Relaxed surfaces of Ti17O32 (I-4m2)

Miller indices refer to the conventional cell with roughly a = 7.7 Å, c = 19.0 Å. A slab's termination, or an adsorbate's site, needn't be the most stable one. Unless it was free, the lattice is the bulk crystal's, which may come from another functional.

A (101) slab (64 O and 34 Ti atoms, net moment 1.4 μB), relaxed in r2SCAN with the first 40 atoms held:
98
Lattice="7.6862 0 0 -3.8431 10.2329 0 0 0 27.7575" pbc="T T F"
Ti 3.843 1.508 11.658
Ti 0 1.662 11.72
Ti -1.851 6.598 11.723
Ti 1.851 6.598 11.723
O 1.938 1.877 11.807
O 5.748 1.877 11.807
O 3.843 6.857 11.814
O 0 6.988 11.857
O 0 3.349 12.404
O 3.843 3.365 12.41
O -1.923 8.44 12.439
O 1.923 8.44 12.439
Ti 1.966 3.705 12.548
Ti 5.72 3.705 12.548
Ti 0 8.839 12.507
Ti 3.843 8.81 12.575
O 0 0.377 13.134
O 3.843 0.423 13.274
O -1.873 5.521 13.284
O 1.873 5.521 13.284
O 1.879 3.35 14.479
O 5.807 3.35 14.479
O 0 8.457 14.474
O 3.843 8.474 14.48
Ti 0 0.065 15.22
Ti -1.851 5.208 15.154
Ti 1.851 5.208 15.154
Ti 0 10.144 15.157
O 3.843 5.457 15.27
O 0 5.581 15.329
O 2.05 0.522 15.405
O 5.636 0.522 15.405
O -1.923 7.028 15.922
O 1.923 7.028 15.922
O 0 1.888 15.959
Ti 1.892 2.263 16.11
Ti 5.794 2.263 16.11
Ti 3.843 7.389 16.083
O 3.843 2.556 16.229
Ti 0 7.362 16.151
O 0 1.365 7.345
O 3.843 1.323 7.408
O -1.882 6.306 7.434
O 1.882 6.306 7.434
O 3.843 8.377 8.005
O 0 8.51 7.995
Ti -1.86 7.983 8.104
Ti 1.86 7.983 8.104
O 1.923 3.369 8.157
O 5.763 3.369 8.157
Ti 0 2.868 8.303
Ti 3.843 2.889 8.269
Ti 0 0.092 8.743
O -1.92 9.964 8.672
O 1.92 9.964 8.672
Ti 3.843 0.087 8.832
O 0 4.824 8.862
O 3.843 4.921 8.865
Ti -1.903 5.139 8.896
Ti 1.903 5.139 8.896
O 0 1.807 9.794
O 3.843 1.951 9.782
O -1.944 7.155 9.801
O 1.944 7.155 9.801
Ti 3.843 7.756 9.984
O 3.843 9.504 10.648
O 1.905 4.831 10.893
O 5.781 4.831 10.893
O 0 9.928 10.866
O 0 9.16 16.893
O 1.879 4.159 16.955
O 5.808 4.159 16.955
Ti 3.843 4.366 16.976
O 3.843 9.049 16.967
O 3.843 6.311 17.776
O 1.89 1.845 18.04
O 5.796 1.845 18.04
O 0 6.887 18.019
O 3.843 3.951 18.933
Ti 0 8.817 18.883
Ti 3.843 8.997 18.895
O -1.907 9.197 18.964
O 1.907 9.197 18.964
Ti 1.843 3.656 19.053
Ti 5.843 3.656 19.053
O 0 4.036 19.104
Ti 1.964 0.887 19.543
Ti 5.723 0.887 19.543
Ti 3.843 5.968 19.548
Ti 0 6.036 19.595
O 0 0.428 19.722
O 3.843 0.408 19.685
O -1.941 5.488 19.789
O 1.941 5.488 19.789
O 3.843 7.64 20.142
O 1.92 2.465 20.448
O 5.767 2.465 20.448
O 0 7.655 20.367

A (101) slab (64 O and 34 Ti atoms, net moment 4.4 μB), relaxed in r2SCAN with the first 41 atoms held:
98
Lattice="7.6862 0 0 -3.8431 10.2329 0 0 0 28.1761" pbc="T T F"
Ti 3.843 2.798 11.859
Ti 0 2.951 11.922
Ti -1.851 8.094 11.856
Ti 1.851 8.094 11.856
O 3.843 8.344 11.972
O 0 8.468 12.031
O 2.05 3.409 12.107
O 5.636 3.409 12.107
O -1.923 9.915 12.624
O 1.923 9.915 12.624
O 0 4.775 12.661
Ti 0 0.042 12.785
Ti -1.892 5.15 12.812
Ti 1.892 5.15 12.812
Ti 3.843 0.016 12.853
O 3.843 5.443 12.931
O 0 1.724 13.636
O 3.843 1.855 13.568
O -1.864 7.092 13.599
O 1.864 7.092 13.599
Ti 3.843 7.346 13.703
O 3.843 9.249 14.474
O 1.879 4.794 14.74
O 5.807 4.794 14.74
O 0 9.884 14.731
Ti 3.843 1.508 15.483
Ti 0 1.662 15.546
Ti -1.851 6.598 15.549
Ti 1.851 6.598 15.549
O 1.938 1.877 15.633
O 5.748 1.877 15.633
O 3.843 6.857 15.639
O 0 6.988 15.683
O 0 3.349 16.229
O 3.843 3.365 16.236
O -1.923 8.44 16.265
O 1.923 8.44 16.265
Ti 0 8.839 16.333
Ti 1.966 3.705 16.374
Ti 5.72 3.705 16.374
Ti 3.843 8.81 16.4
O 0 2.738 7.697
O 3.843 2.765 7.652
O -1.943 7.845 7.663
O 1.943 7.845 7.663
O 0 9.982 8.255
O 3.843 9.967 8.334
O 1.93 4.851 8.368
O 5.757 4.851 8.368
Ti 0 4.35 8.534
Ti 3.843 4.377 8.528
Ti -1.92 9.467 8.469
Ti 1.92 9.467 8.469
O 1.927 1.194 9.05
O 5.759 1.194 9.05
Ti 3.843 1.553 9.023
O 0 6.322 9.033
Ti 0 1.542 9.114
O 3.843 6.32 9.087
Ti -1.916 6.661 9.108
Ti 1.916 6.661 9.108
O 3.843 3.434 10.034
O -1.878 8.568 10.004
O 1.878 8.568 10.004
O 0 3.441 10.065
O 3.843 1.152 11.129
O 0 1.169 11.161
O -1.874 6.299 11.161
O 1.874 6.299 11.161
O 0 0.352 16.996
O 3.843 0.372 17.123
O -1.923 5.506 17.222
O 1.923 5.506 17.222
O 1.902 3.235 18.277
O 5.784 3.235 18.277
O 0 8.339 18.271
O 3.843 8.28 18.253
Ti -1.839 5.178 19.096
Ti 1.839 5.178 19.096
Ti 0 10.097 19.078
Ti 3.843 10.216 19.147
O 2.015 0.397 19.19
O 5.671 0.397 19.19
O 0 5.376 19.342
O 3.843 5.32 19.624
Ti 1.835 2.22 19.739
Ti 5.851 2.22 19.739
Ti 0 7.415 19.835
Ti 3.843 7.446 19.825
O 0 1.82 19.987
O -1.921 6.925 19.977
O 1.921 6.925 19.977
O 3.843 2.063 20.236
O 0 9.018 20.626
O 3.843 9.058 20.614
O 1.954 3.853 20.77
O 5.732 3.853 20.77
Ti 3.843 3.886 20.931

A (112) slab (96 O and 51 Ti atoms, net moment 1.3 μB), relaxed in r2SCAN with the first 88 atoms held:
147
Lattice="10.87 0 0 0 10.9307 0 0 0 30.8623" pbc="T T F"
O 6.703 1.614 11.728
O 1.37 1.748 11.687
O 2.717 4.501 11.712
O 8.152 4.47 11.694
O 1.324 7.212 11.66
O 2.688 9.927 11.725
O 5.435 10.01 11.736
O 8.182 9.958 11.671
O 6.834 7.295 11.793
O 4.065 2.439 12.083
O 5.466 5.148 12.116
O 10.839 5.178 12.066
O 4.036 7.771 12.066
O 9.546 7.927 12.07
O 0 10.619 12.086
O 9.602 2.47 12.219
Ti 0 1.268 12.991
Ti 4.045 4.16 13.046
Ti 0 6.927 12.987
Ti 9.491 4.156 13.056
Ti 4.056 9.599 13.091
Ti 9.48 9.595 13.101
Ti 5.435 1.556 13.156
Ti 5.435 6.827 13.16
O 4.167 0.353 13.928
O 0.031 8.606 14.03
O 9.5 0.385 14.064
O 5.435 3.135 14.061
O 4.111 5.827 14.077
O 9.471 5.984 14.081
O 5.404 8.577 14.081
O 1.268 1.209 14.419
O 0 3.744 14.41
O 8.123 3.827 14.422
O 1.399 6.46 14.354
O 8.152 9.253 14.435
O 6.805 1.076 14.46
O 2.747 3.796 14.476
O 6.759 6.542 14.487
O 2.717 9.284 14.453
Ti 2.717 0.061 15.431
Ti 8.152 0.061 15.431
Ti 1.379 2.784 15.449
Ti 0 5.526 15.431
Ti 2.817 5.526 15.431
Ti 8.053 5.526 15.431
Ti 1.379 8.268 15.413
Ti 6.825 8.275 15.404
Ti 6.825 2.777 15.458
O 2.717 1.768 16.41
O 8.152 1.799 16.427
O 6.759 4.51 16.375
O 8.123 7.225 16.44
O 2.747 7.256 16.386
O 1.268 9.842 16.443
O 6.805 9.976 16.402
O 1.399 4.592 16.509
O 0 7.307 16.452
O 0.031 2.446 16.832
O 5.404 2.475 16.781
O 9.471 5.068 16.781
O 4.111 5.225 16.785
O 5.435 7.917 16.801
O 9.5 10.667 16.798
O 4.167 10.699 16.934
Ti 5.435 4.224 17.702
Ti 5.435 9.496 17.706
Ti 4.056 1.453 17.771
Ti 9.48 1.457 17.761
Ti 4.045 6.892 17.816
Ti 9.491 6.896 17.806
Ti 0 4.125 17.876
Ti 0 9.784 17.871
O 9.602 8.581 18.644
O 5.466 5.904 18.746
O 0 0.433 18.777
O 9.546 3.125 18.793
O 4.036 3.281 18.796
O 10.839 5.874 18.797
O 4.065 8.613 18.78
O 5.435 1.042 19.126
O 2.688 1.125 19.137
O 6.703 9.438 19.134
O 8.182 1.094 19.191
O 1.324 3.84 19.202
O 2.717 6.551 19.15
O 8.152 6.582 19.168
O 1.37 9.304 19.176
O 5.073 7.925 7.338
O 5.284 2.332 7.387
O 4.09 10.667 7.389
O 4.461 5.177 7.596
Ti 5.212 9.478 8.259
Ti 5.312 3.772 8.4
Ti 4.212 1.179 8.46
Ti 4.214 6.726 8.466
O 5.49 0.358 9.376
O 4.049 3.065 9.444
O 2.548 6.556 9.548
O 3.986 8.723 9.463
O 6.875 9.156 9.529
O 2.599 1.036 9.625
O 6.791 3.91 9.612
O 8.21 1.163 9.82
O 1.323 3.835 9.816
O 5.441 6.509 9.759
O 8.205 6.535 9.845
O 1.23 9.344 9.818
Ti 7.021 0.035 10.6
Ti 2.47 8.209 10.627
Ti 2.601 2.74 10.694
Ti 6.896 5.476 10.715
Ti 8.156 8.096 10.74
Ti 1.444 5.35 10.774
Ti 5.45 8.372 10.788
Ti 1.509 10.858 10.771
Ti 8.005 2.686 10.859
O 6.82 3.718 19.009
Ti 8.006 8.365 20.001
Ti 1.509 0.193 20.091
Ti 5.446 2.678 20.069
Ti 8.138 2.948 20.098
Ti 6.885 5.578 20.137
Ti 1.443 5.702 20.088
Ti 2.469 2.842 20.235
Ti 2.601 8.312 20.168
Ti 7.019 0.084 20.264
O 1.23 1.707 21.044
O 8.185 4.511 20.99
O 1.323 7.217 21.047
O 8.208 9.887 21.044
O 5.44 4.534 21.089
O 6.788 7.136 21.245
O 2.598 10.015 21.238
O 6.871 1.894 21.328
O 2.549 4.495 21.314
O 3.985 2.326 21.399
O 4.048 7.987 21.419
O 5.488 10.691 21.486
Ti 4.217 4.321 22.39
Ti 4.21 9.871 22.403
Ti 5.313 7.28 22.461
Ti 5.212 1.572 22.602
O 4.467 5.871 23.259
O 4.091 0.385 23.474
O 5.078 3.127 23.519
O 5.284 8.719 23.476

A (001) slab (64 O and 34 Ti atoms, net moment 4.5 μB), relaxed in r2SCAN with the first 49 atoms held:
98
Lattice="7.6862 0 0 0 7.6862 0 0 0 32.1038" pbc="T T F"
O 1.793 0 12.01
O 5.893 0 12.01
O 1.905 3.843 12.106
O 5.781 3.843 12.106
Ti 3.843 3.843 12.338
Ti 3.843 0 12.504
Ti 0 3.843 12.504
Ti 0 0 12.67
O 0 1.938 12.902
O 0 5.748 12.902
O 3.843 2.05 12.997
O 3.843 5.636 12.997
O 0 0 14.49
O 3.843 0 14.472
O 0 3.843 14.508
Ti 3.843 1.892 14.876
Ti 0 1.966 14.874
Ti 0 5.72 14.874
Ti 3.843 5.794 14.876
O 3.843 3.843 15.192
O 1.923 1.879 15.27
O 5.763 1.879 15.27
O 1.923 5.807 15.27
O 5.763 5.807 15.27
O 0 1.873 16.834
O 0 5.813 16.834
O 3.843 1.864 16.971
O 3.843 5.822 16.971
Ti 1.851 1.851 17.246
Ti 5.835 1.851 17.246
Ti 3.843 3.843 17.246
Ti 1.851 5.835 17.246
Ti 5.835 5.835 17.246
O 1.864 3.843 17.52
O 5.822 3.843 17.52
O 1.873 0 17.658
O 5.813 0 17.658
O 1.879 1.923 19.221
O 5.807 1.923 19.221
O 1.879 5.763 19.221
O 5.807 5.763 19.221
O 3.843 3.843 19.299
Ti 1.966 0 19.617
Ti 5.72 0 19.617
Ti 1.892 3.843 19.616
Ti 5.794 3.843 19.616
O 0 0 20.001
O 3.843 0 19.984
O 0 3.843 20.02
O 3.842 2.016 7.193
O 3.844 5.67 7.193
O 0 1.706 7.339
O 0 5.98 7.339
Ti 2.094 2.002 7.798
Ti 5.592 2.002 7.798
Ti 2.094 5.684 7.798
Ti 5.593 5.684 7.798
O 1.977 0 7.971
O 5.709 0 7.971
Ti 0 0 8.074
O 1.821 3.843 8.058
O 5.865 3.843 8.058
O 2.03 1.921 9.679
O 5.656 1.921 9.679
O 2.031 5.765 9.679
O 5.656 5.765 9.679
O 0 0 10.018
Ti 1.969 0 10.14
Ti 5.717 0 10.14
Ti 1.874 3.843 10.129
Ti 5.813 3.843 10.129
O 0 3.843 10.486
O 3.843 3.843 10.503
O 3.843 0 10.554
O 5.645 3.835 21.499
O 2.042 3.851 21.499
O 1.945 0 21.584
O 5.741 0 21.584
Ti 0 0 21.907
Ti 3.843 0 21.983
Ti 0 3.843 21.966
Ti 3.843 3.843 22.159
O 7.607 1.924 22.315
O 0.079 5.762 22.315
O 3.769 1.913 22.386
O 3.917 5.773 22.386
O 0 0 23.93
O 0 3.843 23.902
O 3.843 0 23.974
O 3.843 3.843 23.98
Ti 7.491 1.901 24.219
Ti 0.195 5.785 24.219
Ti 3.661 1.873 24.29
Ti 4.026 5.813 24.29
O 5.828 1.922 24.748
O 1.858 5.764 24.748
O 1.997 1.916 24.778
O 5.689 5.77 24.778

A (213) slab (128 O and 68 Ti atoms, net moment 2.5 μB), relaxed in r2SCAN with the first 98 atoms held:
196
Lattice="10.9307 0 0 2.7024 16.9731 0 0 0 29.0463" pbc="T T F"
O 10.01 14.069 11.555
Ti 2.777 1.258 11.724
Ti 8.275 1.273 11.672
Ti 4.156 9.807 11.696
Ti 9.595 9.805 11.742
O 3.796 5.449 11.913
O 9.284 5.483 11.899
O 5.148 13.934 11.912
O 6.46 6.777 12.17
O 8.606 8.181 12.24
O 1.209 6.885 12.27
O 2.439 15.289 12.268
O 7.771 15.322 12.26
O 4.501 16.687 12.286
O 9.927 16.711 12.307
O 9.976 1.015 12.636
O 4.51 1.066 12.624
O 3.744 8.106 12.614
O 5.984 9.541 12.686
O 11.316 9.518 12.662
Ti 5.526 5.115 12.812
Ti 10.991 5.211 12.839
Ti 6.827 13.674 12.923
Ti 12.487 13.675 12.919
Ti 2.784 6.492 13.229
Ti 8.268 6.502 13.193
Ti 4.16 15.041 13.199
Ti 9.599 15.018 13.239
O 7.917 2.22 13.401
O 2.475 2.256 13.39
O 3.827 10.741 13.388
O 9.253 10.709 13.392
Ti 5.526 7.822 13.594
O 7.256 4.918 13.749
O 5.225 3.497 13.753
O 1.768 4.94 13.779
O 6.542 12.033 13.829
O 12.007 11.996 13.791
O 3.135 13.424 13.788
O 8.577 13.448 13.816
O 10.699 3.401 13.88
O 11.284 14.679 14.013
O 4.592 6.178 14.241
O 9.842 6.323 14.214
O 5.827 14.691 14.172
Ti 4.224 1.97 14.266
Ti 9.496 1.969 14.27
Ti 10.991 10.432 14.349
Ti 5.526 10.528 14.377
O 7.307 7.538 14.575
Ti 1.453 3.276 14.716
Ti 2.777 11.7 14.744
Ti 8.275 11.715 14.692
Ti 6.892 3.274 14.762
O 2.446 7.403 14.931
O 3.796 15.891 14.933
O 9.284 15.925 14.919
O 3.757 0.246 15.19
O 9.438 0.354 15.29
O 5.904 1.65 15.26
O 5.068 8.791 15.28
O 10.667 8.758 15.288
O 1.799 10.156 15.306
O 7.225 10.18 15.327
O 1.042 1.574 15.634
O 4.51 11.508 15.643
O 3.281 3.01 15.706
O 8.613 2.987 15.682
O 9.976 11.457 15.656
Ti 5.526 15.557 15.832
Ti 4.125 7.143 15.943
Ti 9.784 7.144 15.939
Ti 10.991 15.653 15.859
Ti 1.457 8.51 16.219
Ti 2.784 16.934 16.249
Ti 8.268 16.944 16.213
Ti 6.896 8.487 16.259
O 1.125 4.21 16.408
O 6.551 4.178 16.412
O 2.475 12.698 16.41
O 7.917 12.662 16.421
Ti 2.824 1.291 16.614
O 3.84 5.502 16.849
O 9.304 5.465 16.811
O 5.874 6.917 16.836
O 11.364 6.892 16.808
O 5.225 13.939 16.773
O 7.256 15.36 16.769
O 12.699 15.382 16.799
O 10.699 13.843 16.9
O 8.581 8.147 17.033
O 3.125 8.16 17.192
O 9.842 16.765 17.234
Ti 4.224 12.412 17.286
Ti 9.496 12.411 17.29
O 4.592 16.62 17.261
Ti 8.289 3.901 17.369
Ti 2.824 3.997 17.397
O 13.274 15.389 7.413
O 7.952 15.579 7.417
O 5.194 16.085 7.846
O 10.677 16.55 7.78
Ti 9.497 15.204 8.269
Ti 3.781 15.053 8.374
Ti 6.743 16.069 8.755
Ti 12.128 16.104 8.756
O 5.182 3.701 8.886
O 12.108 11.911 8.948
O 10.759 3.569 8.99
O 6.511 11.91 8.996
O 9.149 13.24 9.041
O 3.908 13.292 9.133
O 11.297 14.606 9.235
O 2.51 4.751 9.299
O 6.535 14.53 9.651
O 3.092 15.956 9.744
Ti 8.075 11.683 9.84
O 8.745 16.001 9.769
Ti 6.591 3.202 9.915
Ti 1.37 3.395 9.921
Ti 2.69 11.819 10.018
Ti 10.965 12.819 10.007
Ti 4.022 4.381 10.21
Ti 5.471 12.928 10.189
O 3.865 0.29 10.285
O 9.3 0.303 10.335
Ti 9.691 4.266 10.353
O 10.689 8.713 10.423
O 5.249 8.823 10.432
O 7.971 9.906 10.542
Ti 8.386 14.253 10.644
O 1.121 1.534 10.701
O 6.55 1.478 10.658
O 8.466 2.977 10.698
O 9.949 11.397 10.711
O 3.22 2.893 10.797
O 2.481 9.874 10.762
O 4.481 11.475 10.843
O 5.929 4.301 11.178
O 12.518 12.826 11.202
Ti 0.061 0.03 11.347
O 11.469 4.284 11.256
Ti 6.801 8.584 11.286
Ti 12.12 8.57 11.348
O 7.336 12.641 11.287
Ti 5.503 0.061 11.365
O 4.579 1.021 17.6
Ti 5.701 5.134 17.684
Ti 11.14 5.085 17.678
Ti 12.42 13.739 17.723
O 6.514 9.424 17.84
Ti 6.909 13.727 17.802
O 10.669 0.896 17.933
O 11.972 9.325 17.875
O 9.394 10.761 18.242
O 8.016 2.236 18.262
O 2.373 2.255 18.29
O 10.021 3.694 18.448
O 3.641 10.849 18.424
O 5.842 12.099 18.384
O 4.492 3.721 18.5
O 7.204 4.937 18.616
O 1.708 5.016 18.628
O 11.688 12.03 18.732
O 3.195 13.347 18.715
Ti 8.407 9.329 18.792
O 8.564 13.371 18.762
Ti 7.153 0.716 18.941
Ti 3.018 9.147 18.876
Ti 1.412 0.634 19.116
Ti 4.272 1.918 19.16
Ti 9.84 1.91 19.151
Ti 11.093 10.15 19.167
Ti 5.737 10.317 19.175
O 6.48 14.679 19.374
O 12.107 14.711 19.396
O 9.851 8.832 19.729
Ti 2.385 11.839 19.723
O 9.36 15.987 19.69
O 4.543 8.931 19.764
O 3.841 15.938 19.768
O 5.862 1.62 19.895
O 8.671 0.499 19.987
O 3.141 0.573 20.081
O 7.266 10.119 20.077
O 0.343 1.677 20.212
O 1.792 9.972 20.164
Ti 8.483 14.583 20.354
Ti 11.185 15.52 20.651
Ti 5.786 15.666 20.74
Ti 3.001 14.598 20.859
O 2.593 12.77 21.194
O 9.997 14.202 21.259
O 7.364 15.41 21.587
O 4.595 14.686 21.742
O 12.642 15.492 21.768

A (112) slab (96 O and 51 Ti atoms, net moment 3.9 μB), relaxed in r2SCAN with the first 65 atoms held:
147
Lattice="10.87 0 0 0 10.9307 0 0 0 28.9032" pbc="T T F"
O 2.747 1.73 12
O 6.805 4.45 12.016
O 2.717 7.173 12.023
O 8.152 7.204 12.041
O 6.759 9.915 11.989
O 8.123 1.699 12.054
O 0 1.781 12.066
O 1.268 4.316 12.057
O 1.399 9.997 12.122
O 5.435 2.391 12.415
O 9.5 5.141 12.412
O 0.031 7.851 12.446
O 5.404 7.88 12.395
O 9.471 10.473 12.395
O 4.111 10.63 12.399
O 4.167 5.173 12.548
Ti 5.435 3.97 13.32
Ti 5.435 9.629 13.316
Ti 4.045 1.366 13.43
Ti 9.491 1.37 13.42
Ti 4.056 6.858 13.385
Ti 9.48 6.862 13.375
Ti 0 4.258 13.485
Ti 0 9.53 13.489
O 9.602 3.055 14.257
O 10.839 0.348 14.41
O 5.466 0.378 14.359
O 4.065 3.087 14.393
O 0 5.838 14.39
O 9.546 8.529 14.406
O 4.036 8.686 14.41
O 6.703 3.912 14.748
O 5.435 6.447 14.739
O 6.834 9.162 14.683
O 2.717 1.025 14.764
O 8.152 1.056 14.782
O 1.37 3.778 14.789
O 2.688 6.53 14.751
O 8.182 6.499 14.805
O 1.324 9.244 14.816
Ti 1.39 0.046 15.733
Ti 6.814 0.04 15.742
Ti 2.717 2.763 15.76
Ti 8.152 2.763 15.76
Ti 1.39 5.48 15.787
Ti 6.814 5.486 15.778
Ti 2.618 8.228 15.76
Ti 5.435 8.228 15.76
Ti 8.252 8.228 15.76
O 1.37 1.748 16.731
O 8.152 4.47 16.739
O 1.324 7.212 16.704
O 8.182 9.958 16.716
O 6.703 1.614 16.772
O 2.717 4.501 16.756
O 6.834 7.295 16.838
O 2.688 9.927 16.77
O 5.435 10.01 16.781
O 4.065 2.439 17.127
O 10.839 5.178 17.11
O 4.036 7.771 17.111
O 9.546 7.927 17.114
O 0 10.619 17.13
O 5.466 5.148 17.161
O 9.602 2.47 17.263
O 9.516 2.496 7.716
O 10.769 5.085 7.724
O 5.329 10.676 7.74
O 10.546 10.686 7.652
O 4.206 2.502 7.772
O 5.333 5.222 7.812
O 4.135 7.939 7.801
O 9.894 7.933 7.89
Ti 10.645 1.302 8.576
Ti 5.254 1.263 8.711
Ti 10.745 6.536 8.717
Ti 4.291 9.456 8.749
Ti 9.67 3.94 8.786
Ti 4.308 4.002 8.785
Ti 5.192 6.73 8.804
Ti 9.679 9.473 8.775
O 0.058 3.095 9.701
O 5.498 8.62 9.749
O 4.088 0.432 9.751
O 9.455 0.538 9.782
O 5.483 3.169 9.806
O 9.478 5.827 9.75
O 4.015 5.891 9.821
O 1.385 0.957 9.882
O 8.12 9.28 9.943
O 6.799 1.074 9.979
O 2.703 3.783 10.005
O 8.153 3.76 10.025
O 6.8 6.509 10.036
O 1.308 6.647 9.971
O 2.744 9.243 10.042
O 0.036 9.232 10.069
Ti 1.498 2.73 10.992
Ti 6.899 2.72 11.028
Ti 2.782 10.908 11.029
Ti 8.013 10.914 11.01
Ti 0.023 0.12 11.11
Ti 2.649 5.457 11.112
Ti 8.091 5.46 11.067
Ti 1.425 8.181 11.083
Ti 6.812 8.155 11.063
Ti 4.124 4.193 18.032
Ti 10.845 1.337 18.059
Ti 9.552 4.172 18.051
Ti 10.819 6.936 18.065
Ti 4.106 9.602 18.079
Ti 9.528 9.641 18.102
Ti 5.411 1.581 18.179
Ti 5.415 6.863 18.232
O 4.157 0.322 18.992
O 5.518 3.126 19.129
O 9.555 0.341 19.172
O 4.08 5.824 19.179
O 9.468 5.966 19.245
O 0.029 8.535 19.161
O 5.41 8.544 19.184
O 6.779 0.984 19.393
O 1.373 1.058 19.397
O 0.106 3.259 19.368
O 2.779 9.139 19.392
O 8.212 9.16 19.402
O 2.912 3.685 19.476
O 8.324 3.78 19.541
O 1.214 6.272 19.47
O 6.754 6.443 19.456
Ti 2.575 0.08 20.317
Ti 10.816 4.947 20.267
Ti 7.975 0.133 20.4
Ti 1.762 2.766 20.431
Ti 7.08 2.864 20.43
Ti 1.531 8.368 20.404
Ti 6.98 8.363 20.419
Ti 2.667 5.623 20.473
Ti 7.882 5.617 20.584
O 2.835 1.534 21.346
O 1.463 9.889 21.34
O 8.108 1.642 21.396
O 6.814 4.335 21.445
O 2.541 7.134 21.435
O 6.891 9.89 21.379
O 1.44 4.328 21.453
O 7.938 7.163 21.516
